Relaxed structures from a DFT study of Y on Mo's site beside a vacancy of S in free-standing monolayer 2H-MoS2

They can include metastable forms and reference structures, such as a clean host or a free molecule. Learned potentials proposed many of the starting structures, and made any amorphous part.

A slab (Mo35S71Y, charge +2, net moment 1 μB), relaxed in r2SCAN+rVV10:
107
Lattice="19.0338 0 0 -9.5169 16.4837 0 0 0 19" pbc="T T F"
S -1.641 4.732 7.709
S 1.64 4.734 7.707
S 0 7.432 7.816
S 3.168 1.772 7.875
S 6.337 1.846 7.931
S 9.517 1.848 7.943
S 12.696 1.845 7.931
S 15.866 1.774 7.875
S 0.001 1.903 7.857
S 4.787 4.563 7.899
S 7.938 4.579 7.945
S 11.096 4.579 7.945
S 14.246 4.562 7.9
S 6.367 7.326 7.935
S 12.666 7.326 7.935
S -3.211 7.376 7.87
S 3.21 7.377 7.87
S -4.777 10.084 7.935
S -1.598 10.12 7.886
S 1.598 10.12 7.886
S 4.777 10.084 7.936
S -3.175 12.828 7.938
S 0 12.846 7.913
S 3.176 12.828 7.939
S -1.58 15.583 7.932
S 1.58 15.583 7.932
S 9.517 7.321 7.961
S 7.947 10.073 7.988
S 11.085 10.073 7.988
S -6.357 12.81 8.012
S 6.357 12.81 8.013
S -4.723 15.532 7.951
S 4.725 15.534 7.953
S 9.517 12.84 8.082
S -7.945 15.561 8.178
S 7.948 15.562 8.181
Mo -1.554 2.971 9.207
Mo 1.553 2.973 9.205
Mo 0 5.551 9.312
Mo -3.17 5.522 9.405
Mo 3.17 5.522 9.404
Mo -1.593 8.272 9.412
Mo 1.593 8.272 9.412
Mo 6.356 0.014 9.494
Mo 9.517 0.015 9.494
Mo 12.677 0.014 9.494
Mo 4.709 2.741 9.457
Mo 14.324 2.74 9.458
Mo 7.919 2.751 9.501
Mo 11.114 2.751 9.502
Mo 6.335 5.49 9.486
Mo 9.517 5.488 9.511
Mo 12.698 5.49 9.486
Mo 4.763 8.242 9.475
Mo 7.93 8.226 9.523
Mo 11.104 8.226 9.522
Mo 14.271 8.241 9.474
Mo -3.167 10.99 9.481
Mo 0 11.003 9.454
Mo 3.167 10.99 9.481
Mo 6.334 10.958 9.535
Mo 12.7 10.958 9.534
Mo -4.729 13.721 9.534
Mo -1.578 13.743 9.486
Mo 1.579 13.743 9.486
Mo 4.729 13.721 9.535
Mo -6.257 16.421 9.534
Mo 6.26 16.423 9.536
Mo 9.516 10.97 9.578
Mo -7.879 13.671 9.649
Mo 7.879 13.673 9.649
Y 0.002 0.275 10.147
S 2.879 1.872 10.934
S 16.151 1.876 10.936
S -1.519 4.621 10.901
S 1.519 4.621 10.901
S 0 7.33 10.931
S 6.294 1.853 11.041
S 12.738 1.853 11.042
S 4.706 4.572 11.002
S 14.327 4.572 11.002
S -3.148 7.324 10.989
S 3.148 7.324 10.989
S -1.571 10.062 11.009
S 1.571 10.062 11.01
S 0 12.815 11.035
S -1.573 15.577 11.048
S 1.573 15.577 11.048
S 9.516 1.84 11.058
S 7.915 4.577 11.059
S 11.119 4.577 11.059
S 6.321 7.308 11.055
S 9.517 7.304 11.079
S 12.712 7.308 11.055
S -4.723 10.042 11.057
S 4.723 10.042 11.057
S 7.913 10.032 11.104
S 11.121 10.032 11.104
S -6.256 12.736 11.128
S 6.257 12.737 11.129
S -3.13 12.801 11.062
S 3.13 12.801 11.062
S -4.666 15.563 11.087
S 4.666 15.564 11.086
S 9.517 12.77 11.175
S -7.654 15.423 11.292
S 7.656 15.426 11.293

A slab (Mo35S71Y, charge +2, net moment 3 μB), relaxed in r2SCAN+rVV10:
107
Lattice="19.0338 0 0 -9.5169 16.4837 0 0 0 19" pbc="T T F"
S -1.646 4.689 7.791
S 1.645 4.689 7.79
S 3.2 1.81 7.893
S 6.354 1.843 7.942
S 9.517 1.846 7.949
S 12.68 1.844 7.944
S 15.833 1.81 7.896
S -0.001 1.977 7.881
S 4.787 4.582 7.922
S 7.94 4.585 7.95
S 14.247 4.582 7.924
S 6.363 7.331 7.942
S 12.671 7.331 7.943
S -3.203 7.361 7.902
S -0.001 7.383 7.872
S 3.202 7.362 7.901
S -4.764 10.073 7.943
S -1.591 10.095 7.91
S 1.59 10.095 7.91
S 4.763 10.074 7.942
S -3.161 12.817 7.942
S 0 12.83 7.928
S 3.16 12.817 7.942
S -1.57 15.573 7.938
S 1.57 15.573 7.938
S 11.094 4.585 7.951
S 9.517 7.33 7.961
S 7.946 10.078 7.975
S 11.088 10.078 7.975
S -6.315 12.786 7.98
S 6.314 12.787 7.981
S 9.517 12.859 8.045
S -4.702 15.546 7.953
S 4.702 15.546 7.955
S -7.871 15.516 8.076
S 7.869 15.516 8.076
Mo -1.613 2.921 9.318
Mo 1.613 2.92 9.315
Mo -0.001 5.515 9.38
Mo 3.182 5.527 9.448
Mo 6.377 0.009 9.502
Mo 9.517 0.006 9.502
Mo 12.656 0.009 9.503
Mo 4.745 2.75 9.483
Mo 14.288 2.75 9.486
Mo 7.932 2.756 9.508
Mo 11.102 2.756 9.509
Mo -3.183 5.527 9.45
Mo 6.347 5.501 9.498
Mo 9.517 5.497 9.514
Mo 12.687 5.501 9.5
Mo 4.763 8.241 9.489
Mo 7.931 8.239 9.52
Mo 11.103 8.239 9.52
Mo 14.27 8.241 9.491
Mo -1.591 8.257 9.451
Mo 1.59 8.257 9.45
Mo -3.162 10.984 9.493
Mo 0 10.99 9.475
Mo 3.161 10.984 9.493
Mo 6.332 10.959 9.526
Mo 12.701 10.96 9.526
Mo -4.721 13.717 9.523
Mo -1.574 13.736 9.496
Mo 1.574 13.737 9.496
Mo 4.72 13.717 9.524
Mo -6.252 16.449 9.522
Mo 6.252 16.45 9.525
Mo 9.517 10.992 9.553
Mo -7.832 13.678 9.591
Mo 7.831 13.678 9.591
Y 0 0.189 9.856
S 3.033 1.87 10.975
S 16 1.871 10.977
S -1.548 4.604 10.963
S 1.548 4.604 10.961
S 4.739 4.589 11.028
S 14.295 4.59 11.031
S -3.159 7.334 11.024
S 0 7.318 10.982
S 3.159 7.333 11.023
S -1.573 10.061 11.034
S 1.572 10.06 11.034
S 0 12.81 11.049
S 6.328 1.847 11.054
S 9.516 1.839 11.064
S 12.705 1.847 11.056
S 7.926 4.583 11.066
S 11.107 4.584 11.067
S 6.335 7.321 11.064
S 9.516 7.32 11.077
S 12.699 7.322 11.065
S -4.73 10.05 11.064
S 4.73 10.049 11.063
S 7.924 10.054 11.092
S 11.11 10.054 11.093
S -6.254 12.744 11.109
S 6.254 12.744 11.11
S -3.134 12.802 11.066
S 3.133 12.801 11.067
S 9.517 12.823 11.116
S -4.67 15.563 11.077
S -1.566 15.567 11.061
S 1.565 15.567 11.061
S 4.669 15.562 11.079
S -7.689 15.445 11.21
S 7.69 15.444 11.21

A slab (Mo35S71Y, net moment 1 μB), relaxed in r2SCAN+rVV10:
107
Lattice="19.0338 0 0 -9.5169 16.4837 0 0 0 19" pbc="T T F"
S 0.001 1.977 7.816
S -1.634 4.695 7.798
S 1.632 4.706 7.789
S 3.196 1.793 7.896
S 15.834 1.807 7.898
S 4.779 4.583 7.933
S 14.251 4.582 7.937
S -3.197 7.364 7.92
S -0.001 7.4 7.883
S 3.197 7.369 7.92
S -1.589 10.1 7.934
S 1.591 10.102 7.935
S 6.353 1.84 7.954
S 9.516 1.843 7.969
S 12.677 1.839 7.957
S 7.936 4.584 7.969
S 11.095 4.584 7.97
S 6.358 7.333 7.968
S 9.515 7.329 7.984
S 12.674 7.332 7.967
S -4.76 10.073 7.964
S 4.762 10.078 7.968
S 7.939 10.078 7.999
S 11.091 10.077 7.999
S -6.319 12.789 7.997
S -3.157 12.815 7.961
S 0.002 12.83 7.951
S 3.161 12.818 7.964
S 6.321 12.792 8.002
S -7.852 15.51 8.044
S -4.693 15.535 7.957
S 4.704 15.544 7.969
S -1.567 15.57 7.955
S 1.571 15.571 7.958
S 9.52 12.845 8.055
S 7.866 15.514 8.056
Mo -1.584 2.897 9.299
Mo 1.571 2.912 9.286
Mo -0.001 5.531 9.386
Mo 6.376 0.003 9.513
Mo 9.517 0.006 9.52
Mo 12.657 0.006 9.518
Mo 4.734 2.75 9.48
Mo 7.925 2.752 9.523
Mo 11.105 2.753 9.525
Mo 14.292 2.75 9.487
Mo -3.174 5.523 9.458
Mo 3.172 5.525 9.455
Mo 6.339 5.496 9.514
Mo 9.515 5.495 9.533
Mo 12.69 5.497 9.515
Mo -4.757 8.242 9.511
Mo 4.756 8.244 9.513
Mo 7.929 8.239 9.542
Mo 11.103 8.238 9.541
Mo -1.589 8.26 9.469
Mo 1.589 8.261 9.47
Mo -6.326 10.963 9.545
Mo -3.16 10.985 9.514
Mo 0 10.994 9.499
Mo 3.162 10.988 9.517
Mo 6.328 10.965 9.549
Mo -4.719 13.717 9.536
Mo -1.573 13.736 9.516
Mo 1.576 13.737 9.518
Mo 4.721 13.72 9.541
Mo -6.246 16.443 9.516
Mo 6.266 16.457 9.526
Mo 9.515 10.987 9.572
Mo -7.852 13.68 9.597
Mo 7.855 13.693 9.597
Y 0.016 0.19 9.795
S 3.004 1.859 10.962
S 16.013 1.874 10.975
S -1.53 4.584 10.958
S 1.531 4.586 10.959
S 4.722 4.576 11.038
S 14.306 4.58 11.042
S -3.152 7.322 11.04
S -0.001 7.317 10.995
S 3.151 7.322 11.04
S 6.311 1.846 11.061
S 9.514 1.839 11.079
S 12.714 1.847 11.068
S 7.918 4.579 11.08
S 11.111 4.581 11.082
S 6.328 7.316 11.08
S 9.516 7.318 11.096
S 12.703 7.317 11.081
S -4.729 10.05 11.084
S -1.573 10.061 11.055
S 1.573 10.062 11.056
S 4.729 10.052 11.086
S 7.921 10.057 11.112
S 11.113 10.057 11.109
S -6.266 12.759 11.119
S -3.137 12.805 11.083
S 0 12.813 11.071
S 3.138 12.807 11.088
S 6.271 12.766 11.123
S 9.521 12.823 11.127
S -4.677 15.563 11.084
S -1.57 15.57 11.076
S 1.569 15.57 11.079
S 4.684 15.571 11.085
S -7.698 15.464 11.21
S 7.714 15.479 11.211

A slab (Mo35S71Y, net moment 3 μB), relaxed in r2SCAN+rVV10:
107
Lattice="19.0338 0 0 -9.5169 16.4837 0 0 0 19" pbc="T T F"
S -0.002 1.949 7.819
S -1.634 4.687 7.778
S 1.632 4.687 7.777
S 3.188 1.802 7.893
S 6.348 1.841 7.946
S 12.685 1.841 7.949
S 15.844 1.803 7.896
S 4.779 4.577 7.924
S 14.254 4.577 7.926
S -3.197 7.362 7.903
S -0.001 7.396 7.863
S 3.196 7.363 7.901
S -4.763 10.076 7.948
S -1.592 10.102 7.915
S 1.59 10.102 7.914
S 4.762 10.077 7.947
S -3.163 12.82 7.947
S 0 12.833 7.934
S 3.162 12.821 7.947
S -1.572 15.573 7.945
S 1.572 15.574 7.946
S 9.517 1.843 7.959
S 7.937 4.581 7.958
S 11.097 4.581 7.959
S 6.358 7.33 7.95
S 9.517 7.327 7.969
S 12.675 7.329 7.952
S 7.94 10.077 7.981
S 11.093 10.076 7.982
S -6.328 12.797 7.986
S 6.327 12.798 7.986
S 9.516 12.843 8.04
S -7.871 15.521 8.038
S -4.707 15.543 7.95
S 4.706 15.544 7.952
S 7.869 15.522 8.039
Mo -1.567 2.909 9.291
Mo 1.565 2.908 9.289
Mo -3.17 5.522 9.444
Mo -0.001 5.528 9.369
Mo 3.169 5.522 9.442
Mo -1.589 8.26 9.45
Mo 1.588 8.26 9.449
Mo 6.37 0.005 9.504
Mo 9.516 0.006 9.508
Mo 12.663 0.005 9.506
Mo 4.732 2.75 9.476
Mo 7.924 2.752 9.514
Mo 11.108 2.752 9.515
Mo 14.3 2.75 9.479
Mo 6.339 5.496 9.501
Mo 9.516 5.494 9.52
Mo 12.694 5.496 9.503
Mo -4.756 8.242 9.494
Mo 4.755 8.242 9.493
Mo 7.929 8.237 9.525
Mo 11.104 8.237 9.525
Mo -6.328 10.965 9.529
Mo -3.163 10.987 9.497
Mo -0.001 10.995 9.48
Mo 3.162 10.987 9.496
Mo 6.327 10.965 9.529
Mo -4.725 13.721 9.524
Mo -1.577 13.738 9.501
Mo 1.576 13.738 9.501
Mo 4.724 13.721 9.525
Mo 6.263 16.45 9.514
Mo -6.264 16.45 9.511
Mo 9.516 10.984 9.555
Mo -7.863 13.686 9.587
Mo 7.862 13.686 9.587
Y 0 0.17 9.819
S 1.529 4.593 10.949
S 2.996 1.867 10.962
S 16.036 1.866 10.964
S -1.528 4.593 10.951
S 4.721 4.58 11.027
S 14.312 4.581 11.03
S -3.151 7.325 11.023
S 0 7.318 10.975
S 3.15 7.325 11.021
S -1.574 10.062 11.035
S 1.573 10.062 11.034
S 6.311 1.845 11.054
S 9.516 1.838 11.068
S 12.721 1.845 11.057
S 7.918 4.581 11.069
S 11.113 4.581 11.07
S 6.327 7.318 11.064
S 9.516 7.318 11.08
S 12.705 7.319 11.065
S -4.73 10.052 11.066
S 4.729 10.051 11.066
S 7.919 10.056 11.093
S 11.114 10.056 11.093
S -6.273 12.762 11.106
S -3.14 12.806 11.068
S -0.001 12.812 11.053
S 3.139 12.806 11.069
S 6.272 12.761 11.106
S 9.517 12.813 11.117
S -4.688 15.567 11.074
S -1.573 15.569 11.063
S 1.571 15.569 11.064
S 4.687 15.566 11.076
S -7.703 15.459 11.222
S 7.702 15.46 11.223

A slab (Mo35S71Y, net moment 5 μB), relaxed in r2SCAN+rVV10:
107
Lattice="19.0338 0 0 -9.5169 16.4837 0 0 0 19" pbc="T T F"
S -1.625 4.722 7.777
S 1.624 4.723 7.776
S 3.242 1.773 7.858
S 6.37 1.832 7.925
S 9.517 1.837 7.939
S 12.663 1.832 7.928
S 15.791 1.773 7.862
S -0.002 1.969 7.864
S 4.786 4.588 7.904
S 7.941 4.585 7.94
S 11.092 4.585 7.941
S 14.247 4.588 7.906
S 6.36 7.34 7.943
S 12.673 7.339 7.944
S -3.199 7.375 7.901
S -0.001 7.395 7.879
S 3.197 7.376 7.9
S -1.589 10.098 7.923
S 1.588 10.098 7.923
S -3.159 12.812 7.948
S 0 12.824 7.935
S 3.159 12.813 7.949
S -4.697 15.53 7.943
S 4.697 15.531 7.946
S -1.568 15.562 7.935
S 1.568 15.562 7.936
S 9.517 7.336 7.96
S -4.763 10.081 7.95
S 4.763 10.082 7.95
S 7.942 10.086 7.982
S 11.091 10.085 7.982
S -6.326 12.797 7.985
S 6.325 12.798 7.986
S 9.516 12.853 8.047
S -7.865 15.518 8.039
S 7.864 15.518 8.041
Mo 1.679 2.896 9.258
Mo 17.354 2.897 9.261
Mo -3.182 5.532 9.43
Mo -0.001 5.534 9.384
Mo 3.181 5.532 9.428
Mo 6.38 0 9.492
Mo 9.517 0.003 9.496
Mo 12.653 0 9.495
Mo 4.761 2.745 9.454
Mo 14.272 2.745 9.457
Mo 7.934 2.752 9.494
Mo 11.099 2.752 9.496
Mo 6.347 5.499 9.485
Mo 9.516 5.498 9.505
Mo 12.686 5.499 9.487
Mo -4.76 8.247 9.493
Mo 4.759 8.247 9.492
Mo 7.93 8.242 9.519
Mo 11.102 8.242 9.52
Mo -1.59 8.26 9.46
Mo 1.589 8.26 9.46
Mo -6.329 10.969 9.532
Mo -3.161 10.985 9.502
Mo 0 10.993 9.488
Mo 3.161 10.985 9.502
Mo 6.329 10.969 9.533
Mo -4.72 13.716 9.524
Mo -1.574 13.733 9.5
Mo 1.573 13.733 9.501
Mo 4.719 13.716 9.526
Mo -6.238 16.441 9.511
Mo 6.237 16.442 9.515
Mo 9.516 10.991 9.558
Mo -7.852 13.686 9.592
Mo 7.851 13.686 9.592
Y 0 0.171 9.81
S -1.562 4.573 10.936
S 1.562 4.572 10.934
S 6.33 1.847 11.038
S 12.702 1.847 11.041
S 3.069 1.852 10.958
S 15.964 1.852 10.961
S 4.734 4.581 11.006
S 14.298 4.582 11.009
S -3.16 7.323 11.023
S 0 7.318 10.991
S 3.159 7.322 11.021
S -1.575 10.061 11.045
S 1.574 10.061 11.045
S 9.516 1.838 11.054
S 7.923 4.581 11.052
S 11.109 4.581 11.053
S 6.333 7.316 11.056
S 9.516 7.318 11.072
S 12.699 7.316 11.057
S -4.733 10.052 11.069
S 4.732 10.051 11.069
S 7.921 10.056 11.094
S 11.112 10.057 11.094
S -6.267 12.764 11.112
S -3.136 12.804 11.071
S -0.001 12.813 11.057
S 3.135 12.804 11.071
S 6.267 12.763 11.113
S 9.517 12.824 11.119
S -4.669 15.559 11.073
S -1.567 15.569 11.057
S 1.565 15.569 11.058
S 4.669 15.559 11.075
S -7.695 15.471 11.223
S 7.695 15.471 11.224

A slab (Mo35S71Y, charge +1, net moment 2 μB), relaxed in r2SCAN+rVV10:
107
Lattice="19.0338 0 0 -9.5169 16.4837 0 0 0 19" pbc="T T F"
S -1.644 4.686 7.789
S 1.643 4.687 7.787
S 3.202 1.815 7.893
S 6.356 1.842 7.947
S 12.678 1.843 7.95
S 15.831 1.815 7.897
S -0.001 1.971 7.869
S 4.787 4.58 7.926
S 14.246 4.579 7.929
S 6.362 7.332 7.946
S 12.672 7.332 7.948
S -3.2 7.362 7.904
S -0.001 7.384 7.872
S 3.199 7.363 7.901
S -4.762 10.074 7.945
S -1.591 10.096 7.915
S 1.59 10.096 7.915
S 4.761 10.075 7.944
S -3.159 12.818 7.945
S 0 12.83 7.933
S 3.159 12.819 7.946
S -1.57 15.573 7.944
S 1.57 15.573 7.945
S 9.517 1.844 7.957
S 7.94 4.584 7.954
S 11.095 4.584 7.956
S 9.517 7.329 7.963
S 7.942 10.079 7.977
S 11.091 10.079 7.978
S -6.32 12.792 7.988
S 6.319 12.793 7.989
S 9.516 12.853 8.043
S -4.702 15.546 7.957
S 4.701 15.547 7.959
S -7.867 15.523 8.066
S 7.865 15.524 8.067
Mo -1.61 2.913 9.312
Mo 1.609 2.913 9.308
Mo -0.001 5.515 9.379
Mo 3.179 5.527 9.447
Mo 6.377 0.008 9.507
Mo 9.517 0.007 9.508
Mo 12.656 0.008 9.509
Mo 4.745 2.75 9.484
Mo 7.929 2.756 9.513
Mo 11.104 2.756 9.515
Mo 14.288 2.75 9.489
Mo -3.179 5.527 9.45
Mo 6.347 5.501 9.5
Mo 9.516 5.498 9.517
Mo 12.686 5.501 9.503
Mo -4.761 8.243 9.493
Mo 4.76 8.243 9.491
Mo 7.931 8.24 9.521
Mo 11.102 8.24 9.522
Mo -1.591 8.256 9.453
Mo 1.59 8.256 9.452
Mo -6.329 10.96 9.527
Mo -3.162 10.985 9.496
Mo 0 10.991 9.48
Mo 3.161 10.985 9.496
Mo 6.328 10.96 9.527
Mo -4.718 13.719 9.525
Mo -1.575 13.736 9.501
Mo 1.574 13.736 9.502
Mo 4.717 13.719 9.527
Mo -6.259 16.45 9.521
Mo 6.259 16.451 9.525
Mo 9.516 10.99 9.554
Mo -7.85 13.686 9.59
Mo 7.849 13.687 9.591
Y 0 0.182 9.845
S 3.023 1.871 10.976
S 16.009 1.871 10.979
S -1.548 4.602 10.958
S 1.548 4.602 10.955
S 4.736 4.587 11.028
S 14.297 4.588 11.032
S -3.158 7.332 11.026
S 0 7.314 10.981
S 3.157 7.331 11.024
S -1.574 10.06 11.036
S 1.573 10.059 11.036
S 6.326 1.846 11.058
S 9.516 1.839 11.069
S 12.706 1.846 11.062
S 7.923 4.585 11.068
S 11.108 4.585 11.07
S 6.333 7.322 11.063
S 9.516 7.322 11.078
S 12.699 7.323 11.065
S 4.729 10.05 11.065
S -4.73 10.05 11.066
S 7.921 10.056 11.092
S 11.112 10.056 11.092
S -6.263 12.751 11.104
S -3.135 12.803 11.07
S -0.001 12.809 11.054
S 3.134 12.802 11.071
S 6.262 12.751 11.105
S 9.517 12.815 11.118
S -4.675 15.564 11.078
S -1.568 15.567 11.065
S 1.566 15.567 11.067
S 4.674 15.564 11.081
S -7.691 15.452 11.212
S 7.692 15.452 11.213

A slab (Mo35S71Y, charge +1, net moment 2 μB), relaxed in r2SCAN+rVV10:
107
Lattice="19.0338 0 0 -9.5169 16.4837 0 0 0 19" pbc="T T F"
S 1.636 4.73 7.746
S -1.646 4.697 7.76
S -0.004 7.413 7.847
S 3.18 1.773 7.874
S 6.341 1.844 7.936
S 12.683 1.845 7.948
S 15.84 1.798 7.899
S -0.002 1.937 7.859
S 4.783 4.57 7.912
S 14.246 4.579 7.922
S 6.362 7.33 7.949
S -3.205 7.368 7.895
S 3.204 7.375 7.891
S -4.767 10.076 7.949
S -1.593 10.108 7.907
S 1.596 10.111 7.906
S 4.772 10.083 7.949
S -3.162 12.817 7.946
S 0.004 12.838 7.927
S 3.172 12.827 7.949
S -4.7 15.526 7.948
S -1.569 15.575 7.938
S 1.577 15.579 7.942
S 9.513 1.847 7.953
S 7.935 4.583 7.955
S 11.092 4.583 7.958
S 9.515 7.327 7.973
S 12.668 7.33 7.952
S 7.945 10.077 7.994
S 11.089 10.075 7.994
S -6.333 12.79 8.003
S 6.343 12.808 8.006
S 4.719 15.548 7.963
S 9.515 12.842 8.069
S -7.889 15.518 8.118
S 7.91 15.548 8.107
Mo 1.56 2.947 9.222
Mo -1.578 2.93 9.286
Mo -0.008 5.54 9.349
Mo -3.175 5.526 9.436
Mo 3.171 5.525 9.426
Mo -1.592 8.265 9.439
Mo 1.59 8.266 9.436
Mo 6.369 0.009 9.496
Mo 9.517 0.011 9.503
Mo 12.665 0.01 9.507
Mo 4.714 2.74 9.461
Mo 7.917 2.752 9.509
Mo 11.103 2.755 9.513
Mo 14.298 2.755 9.48
Mo 6.334 5.493 9.497
Mo 9.513 5.493 9.522
Mo 12.689 5.496 9.502
Mo -4.759 8.242 9.493
Mo 4.76 8.244 9.491
Mo 7.927 8.232 9.532
Mo 11.101 8.233 9.533
Mo -6.327 10.956 9.541
Mo -3.161 10.985 9.495
Mo 0.002 10.999 9.472
Mo 3.166 10.991 9.495
Mo 6.332 10.966 9.54
Mo -4.718 13.714 9.532
Mo -1.574 13.738 9.496
Mo 1.578 13.742 9.498
Mo 4.729 13.726 9.535
Mo -6.245 16.419 9.518
Mo 6.262 16.456 9.536
Mo 9.517 10.979 9.576
Mo -7.858 13.67 9.623
Mo 7.87 13.685 9.622
Y 0.009 0.202 9.963
S 2.914 1.862 10.937
S -1.53 4.611 10.944
S 1.526 4.602 10.917
S 6.295 1.848 11.045
S 16.035 1.879 10.971
S 4.71 4.569 11.014
S 14.309 4.586 11.028
S -3.15 7.327 11.016
S -0.001 7.323 10.961
S 3.149 7.324 11.011
S -1.569 10.062 11.029
S 1.574 10.063 11.027
S 0.002 12.814 11.049
S 9.509 1.84 11.066
S 12.716 1.851 11.057
S 7.912 4.578 11.068
S 11.11 4.58 11.071
S 6.322 7.312 11.066
S 9.514 7.312 11.088
S 12.706 7.315 11.068
S -4.722 10.044 11.071
S 4.727 10.05 11.068
S 7.915 10.046 11.107
S 11.117 10.045 11.108
S -6.254 12.742 11.125
S -3.128 12.801 11.07
S 3.136 12.807 11.07
S 6.266 12.756 11.123
S -4.662 15.561 11.078
S -1.57 15.573 11.057
S 1.569 15.573 11.062
S 4.676 15.57 11.087
S 9.515 12.798 11.152
S -7.658 15.436 11.252
S 7.685 15.456 11.254

A slab (Mo35S71Y, charge +1, net moment 4 μB), relaxed in r2SCAN+rVV10:
107
Lattice="19.0338 0 0 -9.5169 16.4837 0 0 0 19" pbc="T T F"
S -1.643 4.685 7.797
S 1.641 4.685 7.795
S 3.191 1.807 7.898
S 6.351 1.844 7.939
S 9.517 1.845 7.946
S 12.683 1.844 7.943
S 15.842 1.807 7.903
S -0.002 1.98 7.876
S 4.781 4.583 7.922
S 7.938 4.584 7.948
S 11.096 4.584 7.95
S 14.253 4.583 7.926
S 6.359 7.331 7.942
S 12.674 7.33 7.944
S -3.199 7.36 7.906
S -0.001 7.381 7.877
S 3.198 7.36 7.903
S -4.761 10.073 7.939
S -1.59 10.093 7.912
S 1.589 10.093 7.912
S 4.761 10.074 7.939
S -3.16 12.815 7.938
S 0 12.828 7.926
S 3.16 12.816 7.939
S -4.7 15.542 7.941
S 4.7 15.544 7.944
S -1.57 15.572 7.935
S 1.571 15.572 7.936
S 9.517 7.328 7.957
S 7.941 10.075 7.968
S 11.093 10.075 7.969
S -6.319 12.789 7.967
S 6.319 12.79 7.969
S 9.516 12.843 8.025
S -7.85 15.509 8.014
S 7.848 15.51 8.015
Mo -1.601 2.926 9.333
Mo 1.601 2.925 9.329
Mo -0.001 5.517 9.39
Mo 6.374 0.006 9.495
Mo 9.517 0.007 9.498
Mo 12.659 0.006 9.498
Mo 4.742 2.752 9.48
Mo 7.93 2.754 9.504
Mo 11.103 2.754 9.506
Mo 14.29 2.752 9.484
Mo -3.18 5.526 9.455
Mo 3.179 5.526 9.451
Mo 6.344 5.499 9.496
Mo 9.517 5.497 9.511
Mo 12.689 5.499 9.499
Mo -4.761 8.244 9.49
Mo 4.76 8.244 9.488
Mo 7.93 8.239 9.515
Mo 11.103 8.239 9.516
Mo -1.59 8.257 9.455
Mo 1.59 8.256 9.454
Mo -6.329 10.964 9.518
Mo -3.162 10.984 9.491
Mo 0 10.991 9.476
Mo 3.162 10.984 9.491
Mo 6.328 10.964 9.519
Mo 9.517 10.984 9.541
Mo -4.723 13.718 9.513
Mo -1.575 13.735 9.492
Mo 1.575 13.735 9.493
Mo 4.723 13.718 9.516
Mo -6.249 16.443 9.507
Mo 6.249 16.443 9.511
Mo -7.85 13.675 9.57
Mo 7.85 13.675 9.571
Y 0 0.12 9.771
S 6.326 1.845 11.049
S 3.038 1.856 10.967
S 15.995 1.856 10.971
S -1.549 4.608 10.978
S 1.55 4.607 10.975
S 4.738 4.587 11.029
S 14.295 4.588 11.032
S -3.16 7.336 11.026
S 0 7.322 10.987
S 3.16 7.335 11.024
S -1.574 10.064 11.034
S 1.574 10.063 11.034
S -0.001 12.811 11.047
S 9.516 1.838 11.06
S 12.706 1.845 11.052
S 7.925 4.582 11.061
S 11.107 4.583 11.063
S 6.334 7.322 11.059
S 9.516 7.321 11.072
S 12.698 7.323 11.061
S -4.733 10.055 11.06
S 4.733 10.054 11.06
S 7.922 10.057 11.083
S 11.111 10.058 11.083
S -6.269 12.758 11.098
S -3.139 12.804 11.06
S 3.138 12.804 11.061
S 6.269 12.758 11.099
S 9.517 12.817 11.1
S -4.677 15.56 11.068
S -1.569 15.568 11.055
S 1.567 15.567 11.056
S 4.676 15.559 11.071
S -7.698 15.455 11.204
S 7.699 15.455 11.205
